Relaxed structures from a DFT study of an adlayer of CH3C on Si/Ti-terminated C54-TiSi2(131) (axes a < b < c)

They can include metastable forms and reference structures, such as a clean host or a free molecule. Learned potentials proposed many of the starting structures, and made any amorphous part.

A slab (C6H9Si48Ti24), relaxed in rev-vdW-DF2 with the first 36 atoms held:
87
Lattice="11.2998 0 0 -0.3276 9.7828 0 0 0 25" pbc="T T F"
Ti 2.534 0.134 6.02
Si -0.004 1.211 6
Si 8.731 2.317 6.04
Ti 6.192 3.394 6.02
Si 3.653 4.472 6
Si 1.088 5.578 6.04
Ti 9.849 6.655 6.02
Si 7.311 7.733 6
Si 4.746 8.839 6.04
Si 6.667 0.95 6.575
Si 4.103 2.057 6.615
Ti 1.564 3.134 6.596
Si 10.325 4.211 6.575
Si 7.76 5.317 6.615
Ti 5.221 6.395 6.596
Si 2.682 7.472 6.575
Si 0.117 8.578 6.615
Ti 8.879 9.656 6.596
Si 4.083 0.167 8.302
Si 1.518 1.274 8.342
Ti 10.279 2.351 8.322
Si 7.74 3.428 8.302
Si 5.175 4.535 8.342
Ti 2.636 5.612 8.322
Si 0.098 6.689 8.302
Si 8.832 7.796 8.342
Ti 6.294 8.873 8.322
Si 8.189 1.013 8.918
Ti 5.651 2.09 8.898
Si 3.112 3.168 8.878
Si 0.547 4.274 8.918
Ti 9.308 5.351 8.898
Si 6.769 6.428 8.878
Si 4.204 7.535 8.918
Ti 1.666 8.612 8.898
Si 10.427 9.69 8.878
Si 0.496 2.374 10.59
Si 4.159 5.647 10.633
Si 7.83 8.912 10.596
Si 5.592 0.245 10.65
Ti 3.03 1.325 10.65
Si 9.238 3.517 10.662
Ti 6.687 4.596 10.699
Si 1.611 6.761 10.653
Ti 10.367 7.841 10.655
Si 7.201 2.152 11.167
Ti 2.062 4.289 11.248
Si 10.867 5.401 11.168
Si 3.224 8.657 11.177
Si 0.923 0.011 11.302
Ti 9.7 1.057 11.272
Si 4.59 3.258 11.256
Si 8.269 6.539 11.275
Ti 5.726 7.572 11.256
Si 4.591 1.3 12.815
Si 0.671 7.756 12.816
Ti 7.183 0.32 12.935
Ti 10.821 3.519 12.851
Si 8.334 4.566 12.903
Si 1.993 2.356 13.011
Si 5.847 5.737 12.972
Ti 3.199 6.809 12.976
Si 9.372 8.946 12.968
Ti 9.87 6.506 13.436
Ti 6.211 3.184 13.523
Si 7.372 7.605 13.53
Si 4.903 8.712 13.543
Ti 2.243 9.643 13.495
Si 0.016 1.019 13.577
Si 8.895 2.183 13.579
Si 3.198 4.272 13.639
Si 1.018 5.403 13.617
C 4.82 4.904 14.297
C 7.375 1.701 14.468
C 3.425 8.189 14.493
H 5.94 2.903 15.607
H 2.114 9.63 15.563
C 2.854 8.757 15.749
C 6.777 2.139 15.762
C 4.958 5.302 15.771
H 4.472 6.266 15.985
H 6.019 5.402 16.056
H 6.257 1.321 16.288
H 2.229 8.038 16.303
H 4.498 4.546 16.43
H 3.591 9.207 16.433
H 7.474 2.636 16.456

A slab (C6H9Si48Ti24), relaxed in rev-vdW-DF2 with the first 36 atoms held:
87
Lattice="11.2998 0 0 -0.3276 9.7828 0 0 0 25" pbc="T T F"
Ti 2.534 0.134 6.02
Si -0.004 1.211 6
Si 8.731 2.317 6.04
Ti 6.192 3.394 6.02
Si 3.653 4.472 6
Si 1.088 5.578 6.04
Ti 9.849 6.655 6.02
Si 7.311 7.733 6
Si 4.746 8.839 6.04
Si 6.667 0.95 6.575
Si 4.103 2.057 6.615
Ti 1.564 3.134 6.596
Si 10.325 4.211 6.575
Si 7.76 5.317 6.615
Ti 5.221 6.395 6.596
Si 2.682 7.472 6.575
Si 0.117 8.578 6.615
Ti 8.879 9.656 6.596
Si 4.083 0.167 8.302
Si 1.518 1.274 8.342
Ti 10.279 2.351 8.322
Si 7.74 3.428 8.302
Si 5.175 4.535 8.342
Ti 2.636 5.612 8.322
Si 0.098 6.689 8.302
Si 8.832 7.796 8.342
Ti 6.294 8.873 8.322
Si 8.189 1.013 8.918
Ti 5.651 2.09 8.898
Si 3.112 3.168 8.878
Si 0.547 4.274 8.918
Ti 9.308 5.351 8.898
Si 6.769 6.428 8.878
Si 4.204 7.535 8.918
Ti 1.666 8.612 8.898
Si 10.427 9.69 8.878
Si 7.79 8.899 10.525
Ti 3.051 1.333 10.649
Si 0.524 2.379 10.641
Si 4.177 5.657 10.62
Si 1.629 6.756 10.62
Si 5.592 0.251 10.663
Si 9.265 3.516 10.703
Ti 6.717 4.587 10.662
Ti 10.345 7.809 10.667
Si 7.227 2.153 11.188
Si 4.623 3.271 11.234
Ti 2.086 4.339 11.217
Si 10.882 5.371 11.232
Si 3.233 8.678 11.158
Si 0.64 9.758 11.227
Ti 9.714 1.029 11.29
Si 8.243 6.498 11.288
Ti 5.718 7.561 11.252
Si 4.634 1.31 12.841
Si 9.026 8.79 12.796
Si 2.273 2.566 12.911
Ti 3.153 6.826 12.861
Si 0.731 7.811 12.934
Ti 7.108 0.317 12.969
Ti 10.919 3.432 12.982
Si 8.351 4.607 13.003
Si 5.674 5.667 12.972
Ti 2.527 0.071 13.435
Si 11.158 0.623 13.363
Ti 6.241 3.185 13.493
Si 1.09 5.407 13.539
Ti 9.903 6.599 13.453
Si 4.684 8.715 13.523
Si 8.813 2.228 13.56
Si 3.599 4.449 13.637
Si 7.09 7.584 13.649
C 1.143 1.698 14.12
C 10.613 8.613 14.119
C 7.351 1.661 14.514
C 1.669 1.462 15.521
C 10.401 8.16 15.547
H 2.454 0.629 15.564
H 6.058 3.133 15.565
H 10.03 7.088 15.623
C 6.767 2.237 15.759
H 2.198 2.337 15.927
H 0.027 8.158 16.144
H 9.624 8.747 16.062
H 0.893 1.136 16.23
H 6.109 1.529 16.287
H 7.5 2.659 16.464

A slab (C8H12Si48Ti24), relaxed in rev-vdW-DF2 with the first 36 atoms held:
92
Lattice="11.2998 0 0 -0.3276 9.7828 0 0 0 25" pbc="T T F"
Ti 2.534 0.134 6.02
Si -0.004 1.211 6
Si 8.731 2.317 6.04
Ti 6.192 3.394 6.02
Si 3.653 4.472 6
Si 1.088 5.578 6.04
Ti 9.849 6.655 6.02
Si 7.311 7.733 6
Si 4.746 8.839 6.04
Si 6.667 0.95 6.575
Si 4.103 2.057 6.615
Ti 1.564 3.134 6.596
Si 10.325 4.211 6.575
Si 7.76 5.317 6.615
Ti 5.221 6.395 6.596
Si 2.682 7.472 6.575
Si 0.117 8.578 6.615
Ti 8.879 9.656 6.596
Si 4.083 0.167 8.302
Si 1.518 1.274 8.342
Ti 10.279 2.351 8.322
Si 7.74 3.428 8.302
Si 5.175 4.535 8.342
Ti 2.636 5.612 8.322
Si 0.098 6.689 8.302
Si 8.832 7.796 8.342
Ti 6.294 8.873 8.322
Si 8.189 1.013 8.918
Ti 5.651 2.09 8.898
Si 3.112 3.168 8.878
Si 0.547 4.274 8.918
Ti 9.308 5.351 8.898
Si 6.769 6.428 8.878
Si 4.204 7.535 8.918
Ti 1.666 8.612 8.898
Si 10.427 9.69 8.878
Si 5.599 0.233 10.645
Ti 3.053 1.32 10.639
Si 0.508 2.387 10.603
Si 9.245 3.5 10.643
Si 4.147 5.638 10.583
Si 1.599 6.753 10.638
Si 7.819 8.911 10.609
Ti 6.684 4.583 10.657
Ti 10.338 7.86 10.68
Si 7.2 2.131 11.191
Si 10.845 5.414 11.168
Si 3.22 8.665 11.17
Si 0.95 0.019 11.261
Ti 9.705 1.05 11.262
Si 4.57 3.273 11.309
Ti 2.043 4.296 11.282
Si 8.24 6.532 11.284
Ti 5.711 7.555 11.278
Si 4.629 1.246 12.808
Si 8.246 4.544 12.816
Si 0.648 7.801 12.797
Ti 10.839 3.583 12.929
Ti 3.179 6.829 12.94
Ti 7.236 0.25 12.98
Si 2.073 2.385 12.981
Si 5.613 5.584 12.991
Si 9.602 9.03 13.017
Ti 6.213 3.104 13.513
Ti 9.864 6.443 13.525
Si 7.135 7.36 13.47
Ti 2.247 9.676 13.492
Si 0.061 1.117 13.59
Si 8.889 2.187 13.567
Si 3.655 4.25 13.598
Si 1.239 5.441 13.583
Si 4.868 8.714 13.61
C 8.52 8.236 14.306
C 7.403 1.645 14.5
C 11.022 4.949 14.476
C 3.357 8.135 14.501
H 6.05 3.05 15.573
H 9.624 6.205 15.61
H 2.097 9.634 15.565
C 2.775 8.713 15.747
C 6.806 2.188 15.754
C 10.425 5.401 15.765
C 8.572 8.582 15.791
H 8.082 9.544 16.001
H 9.616 8.664 16.142
H 6.187 1.45 16.291
H 9.866 4.602 16.28
H 2.094 8.014 16.259
H 8.068 7.812 16.399
H 7.526 2.642 16.454
H -0.167 5.866 16.471
H 3.515 9.098 16.466

A slab (C8H12Si48Ti24), relaxed in rev-vdW-DF2 with the first 36 atoms held:
92
Lattice="11.2998 0 0 -0.3276 9.7828 0 0 0 25" pbc="T T F"
Ti 2.534 0.134 6.02
Si -0.004 1.211 6
Si 8.731 2.317 6.04
Ti 6.192 3.394 6.02
Si 3.653 4.472 6
Si 1.088 5.578 6.04
Ti 9.849 6.655 6.02
Si 7.311 7.733 6
Si 4.746 8.839 6.04
Si 6.667 0.95 6.575
Si 4.103 2.057 6.615
Ti 1.564 3.134 6.596
Si 10.325 4.211 6.575
Si 7.76 5.317 6.615
Ti 5.221 6.395 6.596
Si 2.682 7.472 6.575
Si 0.117 8.578 6.615
Ti 8.879 9.656 6.596
Si 4.083 0.167 8.302
Si 1.518 1.274 8.342
Ti 10.279 2.351 8.322
Si 7.74 3.428 8.302
Si 5.175 4.535 8.342
Ti 2.636 5.612 8.322
Si 0.098 6.689 8.302
Si 8.832 7.796 8.342
Ti 6.294 8.873 8.322
Si 8.189 1.013 8.918
Ti 5.651 2.09 8.898
Si 3.112 3.168 8.878
Si 0.547 4.274 8.918
Ti 9.308 5.351 8.898
Si 6.769 6.428 8.878
Si 4.204 7.535 8.918
Ti 1.666 8.612 8.898
Si 10.427 9.69 8.878
Si 7.799 8.909 10.51
Ti 3.045 1.32 10.64
Si 0.508 2.375 10.625
Si 1.638 6.755 10.63
Si 5.589 0.262 10.667
Si 9.248 3.513 10.694
Ti 6.7 4.601 10.684
Si 4.18 5.663 10.651
Ti 10.365 7.801 10.656
Si 7.213 2.17 11.185
Si 4.615 3.259 11.207
Ti 2.079 4.337 11.229
Si 10.884 5.352 11.212
Si 8.277 6.493 11.239
Ti 5.737 7.59 11.229
Si 3.241 8.658 11.16
Si 0.64 9.75 11.228
Ti 9.697 1.032 11.304
Si 9.003 8.751 12.766
Ti 7.112 0.336 12.94
Si 4.613 1.335 12.864
Si 2.221 2.458 12.865
Si 5.882 5.774 12.948
Ti 3.191 6.797 12.907
Si 0.739 7.786 12.935
Ti 10.89 3.414 12.978
Si 8.341 4.621 12.989
Ti 2.524 0.034 13.439
Si 11.125 0.58 13.365
Ti 9.91 6.581 13.436
Ti 6.213 3.242 13.518
Si 4.684 8.751 13.482
Si 8.787 2.251 13.59
Si 1.007 5.426 13.614
Si 3.165 4.381 13.7
Si 7.071 7.699 13.746
C 1.107 1.642 14.118
C 10.6 8.58 14.108
C 4.807 5.018 14.273
C 7.287 1.703 14.488
C 1.634 1.427 15.518
C 10.382 8.121 15.532
H 2.429 0.604 15.571
H 5.949 3.049 15.599
H 10.01 7.048 15.601
C 4.933 5.462 15.738
C 6.676 2.176 15.761
H 2.152 2.315 15.914
H 4.416 6.415 15.937
H 5.991 5.609 16.016
H 9.604 8.706 16.048
H 0.007 8.116 16.131
H 0.859 1.101 16.229
H 6.041 1.412 16.239
H 4.501 4.71 16.421
H 7.393 2.574 16.498

A slab (C8H12Si48Ti24), relaxed in rev-vdW-DF2 with the first 36 atoms held:
92
Lattice="11.2998 0 0 -0.3276 9.7828 0 0 0 25" pbc="T T F"
Ti 2.534 0.134 6.02
Si -0.004 1.211 6
Si 8.731 2.317 6.04
Ti 6.192 3.394 6.02
Si 3.653 4.472 6
Si 1.088 5.578 6.04
Ti 9.849 6.655 6.02
Si 7.311 7.733 6
Si 4.746 8.839 6.04
Si 6.667 0.95 6.575
Si 4.103 2.057 6.615
Ti 1.564 3.134 6.596
Si 10.325 4.211 6.575
Si 7.76 5.317 6.615
Ti 5.221 6.395 6.596
Si 2.682 7.472 6.575
Si 0.117 8.578 6.615
Ti 8.879 9.656 6.596
Si 4.083 0.167 8.302
Si 1.518 1.274 8.342
Ti 10.279 2.351 8.322
Si 7.74 3.428 8.302
Si 5.175 4.535 8.342
Ti 2.636 5.612 8.322
Si 0.098 6.689 8.302
Si 8.832 7.796 8.342
Ti 6.294 8.873 8.322
Si 8.189 1.013 8.918
Ti 5.651 2.09 8.898
Si 3.112 3.168 8.878
Si 0.547 4.274 8.918
Ti 9.308 5.351 8.898
Si 6.769 6.428 8.878
Si 4.204 7.535 8.918
Ti 1.666 8.612 8.898
Si 10.427 9.69 8.878
Si 5.584 0.231 10.638
Si 0.503 2.389 10.609
Si 9.256 3.494 10.645
Ti 6.71 4.58 10.639
Si 4.165 5.648 10.603
Si 1.602 6.76 10.643
Si 7.804 8.899 10.583
Ti 3.023 1.338 10.68
Ti 10.341 7.844 10.657
Si 7.204 2.143 11.17
Si 10.857 5.391 11.191
Si 3.202 8.675 11.168
Si 0.925 0.009 11.284
Ti 9.695 1.033 11.277
Si 4.607 3.28 11.261
Ti 2.062 4.311 11.261
Si 8.227 6.534 11.309
Ti 5.7 7.557 11.283
Si 4.632 1.279 12.797
Si 8.286 4.506 12.808
Si 0.603 7.804 12.815
Ti 7.163 0.307 12.94
Ti 3.196 6.844 12.928
Si 2.287 2.508 13.017
Ti 10.894 3.51 12.98
Si 5.73 5.646 12.982
Si 9.27 8.844 12.991
Si 11.118 0.839 13.47
Ti 6.231 3.154 13.492
Ti 9.87 6.364 13.514
Ti 2.221 9.703 13.524
Si 8.852 2.191 13.61
Si 3.718 4.378 13.59
Si 1.247 5.447 13.568
Si 7.312 7.511 13.599
Si 4.894 8.702 13.586
C 1.204 1.713 14.305
C 7.341 1.613 14.5
C 11.061 4.905 14.499
C 3.376 8.21 14.476
H 6.081 3.11 15.565
H 9.711 6.31 15.575
H 1.964 9.454 15.606
C 6.759 2.189 15.747
C 1.259 2.059 15.79
C 10.464 5.446 15.755
C 2.77 8.656 15.763
H 0.788 3.03 15.999
H 2.304 2.119 16.143
H 6.079 1.49 16.259
H 9.843 4.709 16.29
H 2.214 7.851 16.272
H 0.738 1.299 16.397
H 7.499 2.574 16.467
H -0.115 5.896 16.456
H 3.471 9.123 16.474

A slab (C8H12Si48Ti24), relaxed in rev-vdW-DF2 with the first 36 atoms held:
92
Lattice="11.2998 0 0 -0.3276 9.7828 0 0 0 25" pbc="T T F"
Ti 2.534 0.134 6.02
Si -0.004 1.211 6
Si 8.731 2.317 6.04
Ti 6.192 3.394 6.02
Si 3.653 4.472 6
Si 1.088 5.578 6.04
Ti 9.849 6.655 6.02
Si 7.311 7.733 6
Si 4.746 8.839 6.04
Si 6.667 0.95 6.575
Si 4.103 2.057 6.615
Ti 1.564 3.134 6.596
Si 10.325 4.211 6.575
Si 7.76 5.317 6.615
Ti 5.221 6.395 6.596
Si 2.682 7.472 6.575
Si 0.117 8.578 6.615
Ti 8.879 9.656 6.596
Si 4.083 0.167 8.302
Si 1.518 1.274 8.342
Ti 10.279 2.351 8.322
Si 7.74 3.428 8.302
Si 5.175 4.535 8.342
Ti 2.636 5.612 8.322
Si 0.098 6.689 8.302
Si 8.832 7.796 8.342
Ti 6.294 8.873 8.322
Si 8.189 1.013 8.918
Ti 5.651 2.09 8.898
Si 3.112 3.168 8.878
Si 0.547 4.274 8.918
Ti 9.308 5.351 8.898
Si 6.769 6.428 8.878
Si 4.204 7.535 8.918
Ti 1.666 8.612 8.898
Si 10.427 9.69 8.878
Ti 3.053 1.313 10.645
Si 0.517 2.399 10.598
Si 9.241 3.501 10.645
Ti 6.687 4.58 10.632
Si 4.146 5.64 10.616
Si 7.826 8.908 10.636
Si 5.599 0.243 10.654
Si 1.585 6.776 10.661
Ti 10.35 7.854 10.703
Si 7.207 2.135 11.185
Si 4.609 3.241 11.223
Si 10.837 5.409 11.169
Si 8.249 6.515 11.242
Ti 5.734 7.558 11.229
Si 3.239 8.656 11.164
Si 0.946 0.03 11.271
Ti 9.71 1.051 11.259
Ti 2.051 4.332 11.347
Si 4.638 1.254 12.822
Si 8.224 4.569 12.805
Ti 10.814 3.559 12.92
Si 5.669 5.592 12.928
Ti 3.151 6.785 12.909
Si 0.685 7.807 12.859
Ti 7.183 0.283 12.972
Si 2.075 2.404 12.956
Si 9.509 9.008 12.982
Ti 2.223 9.76 13.417
Si 0.053 1.075 13.536
Si 8.857 2.204 13.548
Ti 6.208 3.131 13.502
Ti 9.858 6.457 13.524
Si 6.834 7.532 13.62
Si 4.672 8.682 13.592
Si 3.71 4.223 13.691
Si 1.167 5.391 13.695
C 8.447 8.18 14.285
C 7.38 1.668 14.496
C 10.86 4.906 14.472
C 2.768 5.526 14.652
H 6.039 3.083 15.559
H 9.529 6.218 15.621
C 6.788 2.214 15.748
C 10.245 5.338 15.76
C 8.569 8.573 15.762
H 8.084 9.539 15.972
C 2.966 5.904 16.104
H 9.626 8.668 16.064
H 9.605 4.558 16.203
H 6.158 1.486 16.285
H 4.037 6.054 16.327
H 7.51 2.663 16.45
H 2.454 6.851 16.35
H 8.096 7.818 16.414
H 10.962 5.696 16.518
H 2.589 5.128 16.794

A slab (C12H18Si48Ti24), relaxed in rev-vdW-DF2 with the first 36 atoms held:
102
Lattice="11.2998 0 0 -0.3276 9.7828 0 0 0 25" pbc="T T F"
Ti 2.534 0.134 6.02
Si -0.004 1.211 6
Si 8.731 2.317 6.04
Ti 6.192 3.394 6.02
Si 3.653 4.472 6
Si 1.088 5.578 6.04
Ti 9.849 6.655 6.02
Si 7.311 7.733 6
Si 4.746 8.839 6.04
Si 6.667 0.95 6.575
Si 4.103 2.057 6.615
Ti 1.564 3.134 6.596
Si 10.325 4.211 6.575
Si 7.76 5.317 6.615
Ti 5.221 6.395 6.596
Si 2.682 7.472 6.575
Si 0.117 8.578 6.615
Ti 8.879 9.656 6.596
Si 4.083 0.167 8.302
Si 1.518 1.274 8.342
Ti 10.279 2.351 8.322
Si 7.74 3.428 8.302
Si 5.175 4.535 8.342
Ti 2.636 5.612 8.322
Si 0.098 6.689 8.302
Si 8.832 7.796 8.342
Ti 6.294 8.873 8.322
Si 8.189 1.013 8.918
Ti 5.651 2.09 8.898
Si 3.112 3.168 8.878
Si 0.547 4.274 8.918
Ti 9.308 5.351 8.898
Si 6.769 6.428 8.878
Si 4.204 7.535 8.918
Ti 1.666 8.612 8.898
Si 10.427 9.69 8.878
Si 7.79 8.911 10.538
Si 0.501 2.366 10.586
Si 4.171 5.663 10.631
Si 1.632 6.74 10.61
Ti 10.369 7.819 10.646
Si 5.586 0.25 10.654
Ti 3.038 1.339 10.674
Si 9.251 3.488 10.657
Ti 6.693 4.6 10.673
Si 7.205 2.168 11.186
Si 10.87 5.374 11.191
Si 8.269 6.513 11.206
Si 3.224 8.667 11.161
Si 0.625 9.772 11.243
Ti 9.688 1.006 11.312
Si 4.602 3.277 11.264
Ti 2.063 4.32 11.278
Ti 5.722 7.581 11.263
Si 8.269 4.58 12.828
Si 9.081 8.721 12.838
Ti 7.176 0.32 12.93
Si 4.625 1.321 12.853
Ti 10.914 3.439 12.948
Si 0.646 7.785 12.855
Si 2.23 2.421 12.998
Si 5.952 5.772 13.002
Ti 3.166 6.861 12.974
Si 11.186 0.592 13.374
Ti 6.235 3.203 13.536
Ti 9.916 6.433 13.503
Si 4.854 8.741 13.488
Ti 2.243 9.714 13.502
Si 8.829 2.244 13.612
Si 3.378 4.333 13.608
Si 1.135 5.452 13.619
Si 7.205 7.652 13.833
C 10.612 8.583 14.159
C 1.08 1.673 14.258
C 4.958 4.933 14.345
C 7.335 1.674 14.498
C 10.91 4.818 14.462
C 3.407 8.2 14.494
H 9.446 6.076 15.544
H 2.656 0.014 15.563
H 5.914 2.918 15.615
C 1.043 2.137 15.717
C 10.181 5.206 15.703
C 10.616 8.592 15.692
C 6.689 2.091 15.775
H 1.598 3.083 15.836
C 5.059 5.347 15.812
C 2.95 8.849 15.753
H 4.6 6.331 15.996
H 0.01 2.325 16.051
H 9.524 4.396 16.063
H 6.116 5.416 16.126
H -0.147 7.727 16.112
H 9.583 8.561 16.081
H -0.208 9.491 16.113
H 6.097 1.283 16.235
H 1.491 1.411 16.417
H 2.276 8.213 16.351
H 3.76 9.227 16.399
H 7.375 2.514 16.528
H 4.556 4.616 16.469
H 10.826 5.549 16.529

A slab (C12H18Si48Ti24), relaxed in rev-vdW-DF2 with the first 36 atoms held:
102
Lattice="11.2998 0 0 -0.3276 9.7828 0 0 0 25" pbc="T T F"
Ti 2.534 0.134 6.02
Si -0.004 1.211 6
Si 8.731 2.317 6.04
Ti 6.192 3.394 6.02
Si 3.653 4.472 6
Si 1.088 5.578 6.04
Ti 9.849 6.655 6.02
Si 7.311 7.733 6
Si 4.746 8.839 6.04
Si 6.667 0.95 6.575
Si 4.103 2.057 6.615
Ti 1.564 3.134 6.596
Si 10.325 4.211 6.575
Si 7.76 5.317 6.615
Ti 5.221 6.395 6.596
Si 2.682 7.472 6.575
Si 0.117 8.578 6.615
Ti 8.879 9.656 6.596
Si 4.083 0.167 8.302
Si 1.518 1.274 8.342
Ti 10.279 2.351 8.322
Si 7.74 3.428 8.302
Si 5.175 4.535 8.342
Ti 2.636 5.612 8.322
Si 0.098 6.689 8.302
Si 8.832 7.796 8.342
Ti 6.294 8.873 8.322
Si 8.189 1.013 8.918
Ti 5.651 2.09 8.898
Si 3.112 3.168 8.878
Si 0.547 4.274 8.918
Ti 9.308 5.351 8.898
Si 6.769 6.428 8.878
Si 4.204 7.535 8.918
Ti 1.666 8.612 8.898
Si 10.427 9.69 8.878
Si 7.786 8.91 10.513
Si 0.518 2.386 10.62
Si 4.18 5.655 10.632
Si 1.635 6.735 10.594
Ti 10.357 7.809 10.636
Si 5.576 0.263 10.664
Ti 3.04 1.329 10.671
Si 9.251 3.51 10.687
Ti 6.705 4.575 10.666
Si 7.221 2.143 11.189
Si 4.606 3.268 11.217
Ti 2.077 4.321 11.243
Si 10.884 5.363 11.212
Si 8.284 6.471 11.182
Si 3.199 8.661 11.16
Si 0.616 9.777 11.241
Ti 9.718 1.045 11.264
Ti 5.715 7.613 11.324
Si 9.065 8.808 12.723
Si 4.616 1.315 12.831
Si 0.66 7.797 12.806
Si 5.807 5.699 12.89
Ti 3.14 6.827 12.946
Ti 7.103 0.314 13.006
Si 2.226 2.457 12.977
Ti 10.893 3.436 12.954
Si 8.332 4.622 12.967
Si 11.13 0.641 13.395
Ti 9.859 6.612 13.439
Si 8.813 2.23 13.521
Ti 6.213 3.214 13.515
Ti 2.212 9.728 13.516
Si 0.983 5.449 13.614
Si 7.275 7.506 13.655
Si 4.802 8.644 13.654
Si 3.144 4.405 13.757
C 10.62 8.611 14.087
C 1.071 1.698 14.221
C 4.835 4.958 14.299
C 7.352 1.77 14.502
C 3.176 8.164 14.479
C 6.312 8.689 14.724
H 9.994 7.049 15.548
C 10.375 8.125 15.493
H 6.081 3.206 15.566
H 2.166 9.76 15.616
C 0.98 2.116 15.686
C 5.031 5.437 15.742
C 6.834 2.363 15.764
H 0.24 2.921 15.845
C 2.727 8.768 15.764
H 4.544 6.406 15.929
H 6.104 5.559 15.976
H 9.599 8.709 16.011
H 1.948 2.5 16.054
H -0.017 8.098 16.114
C 6.477 8.864 16.213
H 0.671 1.273 16.332
H 2.013 8.127 16.31
H 6.24 1.666 16.372
H 7.595 2.846 16.398
H 4.61 4.71 16.459
H 3.54 9.049 16.452
H 7.427 9.367 16.469
H 6.461 7.894 16.741
H 5.673 9.474 16.656

A slab (C12H18Si48Ti24), relaxed in rev-vdW-DF2 with the first 36 atoms held:
102
Lattice="11.2998 0 0 -0.3276 9.7828 0 0 0 25" pbc="T T F"
Ti 2.534 0.134 6.02
Si -0.004 1.211 6
Si 8.731 2.317 6.04
Ti 6.192 3.394 6.02
Si 3.653 4.472 6
Si 1.088 5.578 6.04
Ti 9.849 6.655 6.02
Si 7.311 7.733 6
Si 4.746 8.839 6.04
Si 6.667 0.95 6.575
Si 4.103 2.057 6.615
Ti 1.564 3.134 6.596
Si 10.325 4.211 6.575
Si 7.76 5.317 6.615
Ti 5.221 6.395 6.596
Si 2.682 7.472 6.575
Si 0.117 8.578 6.615
Ti 8.879 9.656 6.596
Si 4.083 0.167 8.302
Si 1.518 1.274 8.342
Ti 10.279 2.351 8.322
Si 7.74 3.428 8.302
Si 5.175 4.535 8.342
Ti 2.636 5.612 8.322
Si 0.098 6.689 8.302
Si 8.832 7.796 8.342
Ti 6.294 8.873 8.322
Si 8.189 1.013 8.918
Ti 5.651 2.09 8.898
Si 3.112 3.168 8.878
Si 0.547 4.274 8.918
Ti 9.308 5.351 8.898
Si 6.769 6.428 8.878
Si 4.204 7.535 8.918
Ti 1.666 8.612 8.898
Si 10.427 9.69 8.878
Si 7.79 8.911 10.538
Si 0.502 2.366 10.586
Si 4.171 5.663 10.631
Si 1.632 6.74 10.609
Ti 10.369 7.818 10.646
Si 5.587 0.25 10.655
Ti 3.038 1.34 10.674
Si 9.251 3.488 10.657
Ti 6.693 4.6 10.672
Si 7.205 2.168 11.187
Si 10.87 5.374 11.191
Si 8.269 6.513 11.205
Si 3.224 8.667 11.16
Si 0.625 9.772 11.243
Ti 9.688 1.006 11.312
Si 4.603 3.277 11.264
Ti 2.063 4.32 11.277
Ti 5.722 7.581 11.263
Si 8.269 4.58 12.828
Si 9.081 8.722 12.838
Ti 7.177 0.32 12.93
Si 4.625 1.321 12.853
Ti 10.915 3.438 12.948
Si 0.646 7.785 12.855
Si 2.232 2.421 12.998
Si 5.952 5.771 13.002
Ti 3.166 6.861 12.973
Si 11.186 0.593 13.373
Ti 6.235 3.202 13.537
Ti 9.915 6.433 13.503
Si 4.854 8.741 13.488
Ti 2.243 9.715 13.502
Si 8.829 2.245 13.611
Si 3.375 4.335 13.61
Si 1.134 5.452 13.619
Si 7.206 7.652 13.832
C 10.613 8.584 14.159
C 1.08 1.674 14.256
C 4.958 4.932 14.345
C 7.337 1.673 14.498
C 10.908 4.818 14.462
C 3.407 8.2 14.493
H 9.444 6.078 15.541
H 2.652 0.011 15.563
H 5.915 2.916 15.615
C 1.044 2.138 15.716
C 10.178 5.207 15.701
C 10.617 8.592 15.691
C 6.692 2.091 15.775
H 1.597 3.084 15.835
C 5.06 5.346 15.811
C 2.949 8.848 15.752
H 4.6 6.329 15.996
H 0.011 2.324 16.051
H 9.519 4.398 16.06
H 6.116 5.416 16.125
H -0.146 7.725 16.11
H 9.584 8.561 16.081
H -0.206 9.491 16.113
H 6.103 1.283 16.239
H 1.493 1.412 16.416
H 2.276 8.21 16.35
H 3.758 9.228 16.399
H 7.379 2.518 16.526
H 4.558 4.614 16.469
H 10.822 5.549 16.529
